Relaxed structures: Pbam Ti9Se2(010) on Fm-3m LaMg3(110)

5 cells of Ti9Se2(010) on 3 of LaMg3(110), with [101] along [001]; the film is strained by +2.7% and −2.2% in the plane and +0.0% along its normal. The learned potential PET-MAD placed the film on the substrate, for up to three pairs of terminations. DFT then relaxed up to 6 Å on each side of the interface, with the rest of the substrate held and the rest of the film rigid, and the same atoms of each slab alone.

The interface (15 La, 45 Mg, 20 Se and 90 Ti atoms), relaxed in r2SCAN+rVV10:
170
Lattice="0 7.4696 0 -15.8454 0 0 0 0 40.32" pbc="T T F"
Mg -13.213 1.953 6.913
Mg -7.931 1.953 6.913
Mg -2.649 1.953 6.913
Mg -13.212 5.513 6.91
Mg -7.93 5.513 6.91
Mg -2.648 5.513 6.91
La -10.573 7.466 7.066
La -5.291 7.466 7.066
La -0.009 7.466 7.066
Mg -10.569 3.732 7.248
Mg -5.287 3.732 7.248
Mg -0.005 3.732 7.248
La -13.207 3.737 9.596
La -7.925 3.737 9.596
La -2.643 3.737 9.596
Mg -13.207 7.466 9.61
Mg -7.925 7.466 9.61
Mg -2.643 7.466 9.61
Mg -10.565 1.846 9.683
Mg -5.283 1.846 9.683
Mg -0.001 1.846 9.683
Mg -10.564 5.622 9.684
Mg -5.283 5.622 9.684
Mg -0.001 5.622 9.684
La -10.564 0 12.258
La -5.282 0 12.258
La 0 0 12.258
Mg -13.204 1.867 12.258
Mg -7.923 1.867 12.258
Mg -2.641 1.867 12.258
Mg -10.564 3.735 12.258
Mg -5.282 3.735 12.258
Mg 0 3.735 12.258
Mg -13.204 5.602 12.258
Mg -7.923 5.602 12.258
Mg -2.641 5.602 12.258
Mg -0.021 1.907 14.82
La -8.024 3.762 14.77
Mg -13.234 0.023 14.913
Mg -5.301 1.922 14.894
Mg -5.324 5.537 14.859
Mg -15.768 5.593 14.908
Mg -10.605 5.74 14.949
Mg -7.909 7.411 14.894
Mg -2.661 0.021 14.961
Mg -10.545 1.714 14.989
La -13.157 3.662 14.989
La -2.603 3.801 14.959
Mg -7.734 2.025 17.201
Mg -10.439 3.781 17.292
La -0.084 0.096 17.494
Mg -5.337 3.691 17.505
La -5.372 7.382 17.496
Mg -15.836 3.627 17.603
Mg -7.843 5.307 17.608
Mg -12.994 5.747 17.627
Mg -2.765 2.026 17.72
La -10.172 0.046 17.833
Mg -13.133 1.794 18.033
Mg -2.836 5.289 17.994
Ti -8.075 3.463 19.749
Se -7.336 0.946 19.76
Se -10.562 2.479 19.784
Se -13.64 4.188 19.903
Se -0.877 5.659 19.865
Ti -11.095 5.098 20.047
Ti -4.752 2.14 20.101
Ti -14.285 6.754 20.12
Se -4.135 7.018 20.067
Ti -1.736 0.63 20.197
Ti -15.096 1.891 20.419
Ti -2.034 3.233 20.376
Ti -5.546 4.734 20.524
Ti -11.751 0.2 20.732
Ti -8.476 6.01 20.675
Ti -9.228 1.088 21.61
Ti -12.461 2.712 21.652
Ti -15.536 4.252 21.699
Ti -2.833 5.575 21.685
Ti -6.077 7.161 21.749
Ti -6.684 2.483 22.013
Ti -9.764 3.805 22.043
Ti -12.91 5.499 22.23
Ti -3.439 0.979 22.324
Ti -0.275 6.989 22.291
Ti -0.955 1.945 22.649
Ti -4.17 3.391 22.64
Ti -13.674 0.48 22.671
Ti -10.375 6.296 22.781
Ti -7.35 4.808 22.93
Ti -11.213 1.201 23.656
Ti -14.396 2.715 23.74
Ti -1.733 4.175 23.735
Ti -8.027 7.196 23.743
Ti -4.854 5.664 23.753
Ti -5.46 0.944 24.089
Ti -8.586 2.43 24.06
Ti -11.768 3.915 24.07
Ti -14.947 5.408 24.104
Ti -2.281 6.874 24.092
Ti -15.6 0.455 25.005
Ti -2.924 1.949 25.005
Ti -6.093 3.443 25.005
Ti -9.262 4.937 25.005
Ti -12.431 6.431 25.005
Se -7.296 1.137 25.887
Se -10.465 2.631 25.887
Se -13.634 4.125 25.887
Se -0.958 5.619 25.887
Se -4.127 7.113 25.887
Ti -9.826 0.095 26.073
Ti -12.995 1.589 26.073
Ti -0.319 3.083 26.073
Ti -3.488 4.577 26.073
Ti -6.657 6.071 26.073
Ti -1.902 0.095 27.334
Ti -5.071 1.589 27.334
Ti -8.24 3.083 27.334
Ti -11.409 4.577 27.334
Ti -14.578 6.071 27.334
Se -15.219 1.138 27.521
Se -2.542 2.632 27.521
Se -5.711 4.126 27.521
Se -8.88 5.62 27.521
Se -12.05 7.113 27.521
Ti -7.68 0.457 28.402
Ti -10.849 1.951 28.402
Ti -14.018 3.445 28.402
Ti -1.342 4.939 28.402
Ti -4.511 6.433 28.402
Ti -13.367 0.921 29.285
Ti -0.691 2.415 29.285
Ti -3.86 3.909 29.285
Ti -7.029 5.403 29.285
Ti -10.198 6.897 29.285
Ti -3.294 1.221 29.677
Ti -6.463 2.715 29.677
Ti -9.632 4.209 29.677
Ti -12.801 5.702 29.677
Ti -0.125 7.196 29.677
Ti -5.749 0.363 30.641
Ti -8.918 1.856 30.641
Ti -12.087 3.35 30.641
Ti -15.256 4.844 30.641
Ti -2.579 6.338 30.641
Ti -11.389 0.932 31.262
Ti -14.558 2.426 31.262
Ti -1.882 3.92 31.262
Ti -5.051 5.414 31.262
Ti -8.22 6.908 31.262
Ti -1.322 1.196 31.707
Ti -4.491 2.69 31.707
Ti -7.66 4.184 31.707
Ti -10.829 5.678 31.707
Ti -13.998 7.172 31.707
Ti -3.858 0.227 32.639
Ti -7.027 1.721 32.639
Ti -10.196 3.215 32.639
Ti -13.365 4.709 32.639
Ti -0.689 6.203 32.639
Ti -9.633 0.568 33.29
Ti -12.802 2.062 33.29
Ti -0.126 3.556 33.29
Ti -3.295 5.05 33.29
Ti -6.464 6.544 33.29
Se -15.275 1.047 33.507
Se -2.599 2.541 33.507
Se -5.768 4.035 33.507
Se -8.937 5.529 33.507
Se -12.106 7.023 33.507

The strained slab of Pbam Ti9Se2(010) alone (20 Se and 90 Ti atoms), relaxed in r2SCAN+rVV10:
110
Lattice="0 7.4696 0 -15.8454 0 0 0 0 26.88" pbc="T T F"
Se -7.355 0.929 6.528
Se -10.524 2.424 6.529
Se -13.692 3.916 6.528
Se -1.017 5.411 6.527
Se -4.185 6.906 6.529
Ti -1.71 0.435 6.816
Ti -4.88 1.929 6.816
Ti -8.05 3.422 6.817
Ti -11.217 4.917 6.816
Ti -14.387 6.41 6.815
Ti -11.789 0.077 7.5
Ti -14.952 1.568 7.502
Ti -2.279 3.064 7.501
Ti -5.449 4.558 7.5
Ti -8.614 6.051 7.501
Ti -9.247 1.101 8.395
Ti -12.415 2.594 8.396
Ti -15.585 4.087 8.393
Ti -2.909 5.582 8.394
Ti -6.077 7.076 8.395
Ti -3.428 0.881 8.834
Ti -6.597 2.374 8.832
Ti -9.766 3.87 8.834
Ti -12.935 5.362 8.831
Ti -0.26 6.855 8.831
Ti -13.618 0.336 9.55
Ti -0.94 1.83 9.545
Ti -4.112 3.326 9.545
Ti -7.277 4.819 9.548
Ti -10.45 6.313 9.543
Ti -11.187 1.172 10.446
Ti -14.358 2.667 10.445
Ti -1.681 4.16 10.443
Ti -4.849 5.654 10.446
Ti -8.022 7.148 10.444
Ti -5.405 0.885 10.81
Ti -8.573 2.381 10.81
Ti -11.743 3.873 10.81
Ti -14.911 5.369 10.809
Ti -2.235 6.862 10.81
Ti -15.57 0.408 11.743
Ti -2.894 1.902 11.743
Ti -6.063 3.396 11.743
Ti -9.232 4.89 11.743
Ti -12.401 6.384 11.743
Se -7.266 1.09 12.625
Se -10.435 2.584 12.625
Se -13.604 4.078 12.625
Se -0.928 5.572 12.625
Se -4.097 7.066 12.625
Ti -9.796 0.048 12.811
Ti -12.965 1.542 12.811
Ti -0.289 3.036 12.811
Ti -3.458 4.53 12.811
Ti -6.627 6.024 12.811
Ti -1.872 0.048 14.072
Ti -5.041 1.542 14.072
Ti -8.21 3.036 14.072
Ti -11.379 4.53 14.072
Ti -14.548 6.024 14.072
Se -15.188 1.091 14.259
Se -2.512 2.585 14.259
Se -5.681 4.079 14.259
Se -8.85 5.572 14.259
Se -12.019 7.066 14.259
Ti -7.65 0.41 15.14
Ti -10.819 1.904 15.14
Ti -13.988 3.398 15.14
Ti -1.311 4.892 15.14
Ti -4.481 6.386 15.14
Ti -13.337 0.874 16.023
Ti -0.661 2.368 16.023
Ti -3.83 3.862 16.023
Ti -6.999 5.356 16.023
Ti -10.168 6.85 16.023
Ti -3.264 1.174 16.415
Ti -6.433 2.667 16.415
Ti -9.602 4.161 16.415
Ti -12.771 5.655 16.415
Ti -0.094 7.149 16.415
Ti -5.718 0.315 17.379
Ti -8.887 1.809 17.379
Ti -12.057 3.303 17.379
Ti -15.226 4.797 17.379
Ti -2.549 6.291 17.379
Ti -11.359 0.885 18
Ti -14.528 2.379 18
Ti -1.852 3.873 18
Ti -5.021 5.367 18
Ti -8.19 6.861 18
Ti -1.292 1.149 18.445
Ti -4.461 2.643 18.445
Ti -7.63 4.137 18.445
Ti -10.799 5.631 18.445
Ti -13.968 7.125 18.445
Ti -3.828 0.18 19.377
Ti -6.997 1.674 19.377
Ti -10.166 3.168 19.377
Ti -13.335 4.661 19.377
Ti -0.658 6.155 19.377
Ti -9.603 0.521 20.028
Ti -12.772 2.015 20.028
Ti -0.096 3.509 20.028
Ti -3.265 5.003 20.028
Ti -6.434 6.497 20.028
Se -15.245 1 20.245
Se -2.568 2.494 20.245
Se -5.737 3.988 20.245
Se -8.906 5.482 20.245
Se -12.075 6.975 20.245
